Relaxed point defects in Hf7Sc2N10 (P-1)

Each is one defect in a periodic cell, named by the atoms that it adds and removes. Nearby atoms may have rearranged, and its site needn't be the most stable one. Unless it was free, the lattice is the bulk crystal's, which may come from another functional.

One interstitial He atom (HeHf7N10Sc2), relaxed in r2SCAN with the lattice free:
20
Lattice="5.5227 0.0048 -0.0076 3.6869 6.1129 0.0026 -0.9316 -1.936 6.7983" pbc="T T T"
N 6.518 2.11 0.658
N 5.635 5.017 0.659
Hf 2.784 0.883 1.283
Hf 7.451 3.982 1.304
N 3.7 2.832 1.995
N 4.545 -0.238 2.114
Sc 5.531 1.715 2.635
Hf 4.614 4.811 2.595
N 1.847 0.589 3.359
N 6.445 3.696 3.356
Hf 3.679 -0.526 4.12
Sc 2.762 2.57 4.079
N 3.747 4.523 4.601
N 4.593 1.453 4.719
Hf 0.842 0.303 5.41
Hf 5.508 3.402 5.431
N 2.658 -0.732 6.055
N 1.775 2.175 6.056
He 4.597 -1.879 6.753
Hf 3.681 1.175 6.756
